Relaxed surfaces of BaSi7P10 (P1)

Miller indices refer to the conventional cell with roughly a = 6.2 Å, b = 8.2 Å, c = 8.2 Å, alpha = 106.8°, beta = 98.6°, gamma = 105.4°. A slab's termination, or an adsorbate's site, needn't be the most stable one. Unless it was free, the lattice is the bulk crystal's, which may come from another functional.

A (001) slab (4 Ba, 40 P and 28 Si atoms), relaxed in r2SCAN with the first 30 atoms held:
72
Lattice="6.2178 0 0 1.9087 15.7325 0 0 0 31.019" pbc="T T F"
Si 5.955 0.788 12.542
Si 3.8 8.655 12.542
P 0.799 2.772 12.8
P 4.862 10.638 12.8
Si 6.925 6.984 13.272
Si 4.77 14.85 13.272
P 3.896 1.104 13.471
P 1.742 8.971 13.471
P 4.856 7.39 14.083
P 2.702 15.257 14.083
Si 3.828 5.344 14.184
Si 1.673 13.21 14.184
P 1.654 5.579 14.783
P 5.717 13.445 14.783
P 4.694 3.827 15.509
P 2.54 11.693 15.509
Ba 1.553 2.273 16.169
Ba 5.616 10.139 16.169
P 4.59 0.813 16.803
Si 1.66 6.628 16.835
P 2.436 8.679 16.803
Si 5.723 14.494 16.835
P 5.69 6.829 17.428
P 3.535 14.695 17.428
Si 4.662 4.798 17.477
Si 2.508 12.664 17.477
P 2.513 4.958 18.096
P 6.576 12.824 18.096
P 5.777 3.294 18.819
P 3.623 11.16 18.819
P 3.689 13.654 8.178
Si 2.844 9.407 8.843
Ba 6.838 12.862 8.886
Ba 2.742 5.158 9.021
Si 5.058 1.488 9.122
P 5.745 3.629 9.152
P 3.899 11.614 9.237
Si 5.951 7.585 9.627
P 2.858 1.559 9.701
P 6.98 9.646 9.792
Si 3.737 15.192 9.875
P 3.827 8.007 10.385
P 7.825 15.638 10.489
P 6.936 6.153 11.224
Si 5.881 4.15 11.296
P 4.923 13.929 11.307
Si 3.747 12.039 11.405
Si 2.845 2.327 11.887
Si 6.944 10.264 11.927
P 3.771 4.427 12.027
P 1.625 12.351 12.055
Si 4.56 1.402 18.856
Si 2.592 9.135 18.938
P 2.486 1.715 19.574
Si 5.685 7.367 19.642
Si 3.584 15.358 19.592
P 6.715 9.379 19.728
Si 2.588 5.765 20.203
Si 6.532 13.688 20.211
P 5.677 0.023 20.312
P 3.625 7.778 20.496
Si 5.722 4.081 20.928
Si 3.533 11.982 20.911
P 6.76 6.08 21.166
P 4.498 14.042 21.162
Si 6.244 10.699 21.383
Si 2.756 2.345 21.707
P 7.641 12.412 21.739
P 3.632 4.457 21.761
P 5.324 0.974 22.309
P 0.482 2.68 22.436
P 4.4 10.669 22.44

A (001) slab (2 Ba, 20 P and 14 Si atoms), relaxed in r2SCAN with the first 14 atoms held:
36
Lattice="6.2178 0 0 -2.1545 7.8663 0 0 0 30.2925" pbc="T T F"
Si 5.955 0.788 12.542
P 0.799 2.772 12.8
Si 0.707 6.984 13.272
P 3.896 1.104 13.471
P -1.362 7.39 14.083
Si 3.828 5.344 14.184
P 1.654 5.579 14.783
P 4.694 3.827 15.509
Ba 1.553 2.273 16.169
P 4.59 0.813 16.803
Si 1.66 6.628 16.835
P -0.528 6.829 17.428
Si 4.662 4.798 17.477
P 2.513 4.958 18.096
P -0.252 6.075 8.005
Ba 2.811 5.075 8.906
P -0.291 3.981 9.083
P 2.843 1.664 9.731
Si -0.249 7.377 9.846
Si 5.052 1.991 9.974
P 3.806 7.82 10.388
Si -0.39 4.045 11.289
P 0.805 6.042 11.304
Si 2.853 2.387 11.93
P 3.748 4.476 12.027
P -0.425 3.324 18.803
Si 4.735 1.324 18.921
P 2.627 1.594 19.647
Si -0.545 7.446 19.614
Si 2.542 5.858 20.181
P 3.612 7.853 20.478
Si -0.492 4.126 20.906
P 0.494 6.159 21.132
Si 2.215 2.868 21.353
P 3.618 4.554 21.729
P 0.373 2.777 22.407

A (010) slab (2 Ba, 20 P and 14 Si atoms), relaxed in r2SCAN with the first 13 atoms held:
36
Lattice="6.2178 0 0 1.2475 8.1085 0 0 0 30.0042" pbc="T T F"
Si 5.381 6.716 12.751
P 0.868 1.617 12.901
P 3.294 6.051 13.356
Ba 4.048 2.717 14.051
Si 2.154 7.91 14.127
P 6.273 7.364 14.722
P 0.972 3.872 15.282
P 2.055 0.583 15.925
Si 6.323 5.641 16.248
P 4.149 5.159 16.675
Si 0.94 2.361 16.873
P 5.008 1.836 17.237
Si 3.202 7.063 17.472
P 3.416 1.3 8.096
P 5.454 5.995 8.46
P 6.255 2.456 9.277
Si 2.263 2.558 9.365
Si 4.434 7.695 9.499
P 2.193 7.233 9.777
Si 5.417 4.47 10.034
P 3.333 3.858 10.765
Si 6.283 0.856 10.962
P 4.1 0.41 11.431
Si 2.198 5.689 11.403
P 6.398 4.85 12.042
P 1.122 6.448 18.113
Si 4.187 3.604 18.376
P 1.997 3.059 18.743
Si 5.021 0.212 18.811
P 4.203 7.585 19.435
Si 2.009 1.379 20.24
P 5.011 4.292 20.335
P 6.076 0.629 20.762
Ba 1.921 5.222 21.041
Si 4.607 2.302 21.13
P 2.769 1.947 22.237

A (01-1) slab (2 Ba, 20 P and 14 Si atoms), relaxed in r2SCAN with the first 13 atoms held:
36
Lattice="6.2178 0 0 -2.8157 9.1414 0 0 0 28.4617" pbc="T T F"
P 1.306 5.561 12.127
Si 3.493 6.167 12.289
P 3.487 8.456 12.552
Si -0.556 9.085 12.689
P 2.209 2.193 13.181
Si 4.309 2.995 13.27
P 4.27 5.056 14.014
P 0.472 8.035 14.448
Si 2.541 8.936 14.559
P 5.457 2.003 14.962
Ba 1.232 4.776 15.58
P 3.575 7.669 16.103
Si -0.584 8.617 16.354
P -0.759 3.212 7.888
P 1.141 6.55 8.287
Si 0.944 4.427 8.449
Ba 6.13 0.017 9.329
P 2.313 2.973 9.454
Si 4.41 3.858 9.732
P -1.853 6.058 10.198
Si 0.316 6.63 10.368
P 0.292 8.826 10.675
P 5.418 2.576 11.319
Si 1.316 3.394 11.473
P 2.205 1.669 16.781
Si 4.376 2.228 16.962
P 4.566 4.408 17.235
P 0.494 7.291 17.834
Si 2.571 8.252 18.091
P 5.372 1.254 18.743
Si 3.212 4.778 18.836
Si 1.385 1.826 18.878
Si -0.891 7.949 19.488
P 1.378 3.969 19.551
P 3.403 6.871 19.73
P 1.979 0.565 20.634

A (011) slab (6 Ba, 60 P and 42 Si atoms), relaxed in r2SCAN with the first 46 atoms held:
108
Lattice="12.4355 0 0 -0.907 13.103 0 0 0 29.5049" pbc="T T F"
P 5.025 3.927 12.221
P 11.243 3.927 12.221
Si 0.94 7.704 12.249
Si 7.157 7.704 12.249
P 2.055 5.701 12.468
P 8.272 5.701 12.468
P 5.008 7.475 12.846
P 11.225 7.475 12.846
Si 4.155 9.567 12.789
Si 10.372 9.567 12.789
P 1.967 9.386 13.389
P 8.185 9.386 13.389
P 4.931 11.256 13.955
P 11.148 11.256 13.955
Ba 1.894 12.812 14.286
Ba 8.111 12.812 14.286
Si 5.075 3.362 14.453
Si 11.293 3.362 14.453
P 5.942 1.357 14.652
P 12.16 1.357 14.652
Si 1.955 5.227 14.663
Si 8.173 5.227 14.663
Si 5.048 7.011 15.039
Si 11.265 7.011 15.039
P 2.901 3.206 15.078
P 9.119 3.206 15.078
Si 1.979 8.684 15.527
Si 8.197 8.684 15.527
P -0.114 5.087 15.56
P 6.104 5.087 15.56
P 2.989 6.729 15.98
P 9.207 6.729 15.98
Si 4.97 10.446 15.991
Si 11.187 10.446 15.991
P -0.108 8.476 16.401
P 6.11 8.476 16.401
Si 5.91 1.005 16.818
Si 12.128 1.005 16.818
P 2.871 10.331 16.79
P 9.088 10.331 16.79
P -0.1 12.105 17.037
P 6.118 12.105 17.037
P 3.76 0.776 17.415
P 9.978 0.776 17.415
Si 2.907 2.868 17.357
Si 9.125 2.868 17.357
P 1.7 1.792 8.19
P 7.041 0.536 8.319
P 5.086 11.68 8.308
P 10.434 3.168 8.702
Si 5.705 2.282 8.815
P 3.555 2.977 8.82
Si 0.154 3.353 8.754
P 6.684 4.212 9.211
P 1.035 5.165 9.491
P 1.234 11.912 9.736
Si 9.387 11.953 9.677
Ba 10.381 6.447 9.945
Ba 4.151 6.33 9.952
P 7.187 8.207 10.021
Si 6.245 10.305 10.041
Si 3.515 11.868 10.008
P 1.051 8.178 10.091
Si 1.094 0.776 10.19
P 10.422 10.014 10.527
Si 0.193 10.132 10.506
Si 7.258 0.545 10.608
P 4.122 9.806 10.584
Si 10.451 2.349 10.776
Si 4.041 2.301 11.004
P 11.48 0.347 11.059
P 7.51 11.811 11.152
Si 7.128 3.952 11.411
P 5.108 0.335 11.461
Si 0.895 4.07 11.454
P 8.389 2.087 11.791
P 1.978 2.025 11.875
P 0.702 2.717 17.927
P 6.949 2.628 17.986
P 4.082 4.315 18.624
P 9.878 4.566 18.561
P 3.526 7.763 18.752
Ba 6.903 6.023 19.012
Si 9.084 9.746 18.987
Si 2.729 9.811 19.022
Ba 0.137 6.441 19.065
Si -0.189 11.584 19.261
Si 5.978 11.607 19.281
Si 9.993 0.256 19.634
P 6.968 9.584 19.591
Si 3.777 0.246 19.667
P 0.683 9.623 19.761
Si 3.526 6.052 20.033
Si 0.756 2.069 20.084
P 9.656 7.908 20.076
P 10.141 11.427 20.111
Si 6.959 1.979 20.179
P 3.902 11.393 20.159
Si 9.61 3.32 20.322
P 1.707 0.058 20.571
P 7.053 13.095 20.599
Si 3.785 3.549 20.738
P 11.077 1.765 20.977
P 4.888 1.612 21.099
P 1.629 3.72 21.285
P 7.819 3.559 21.482
Si 8.125 8.75 21.474
P 4.685 5.382 21.704
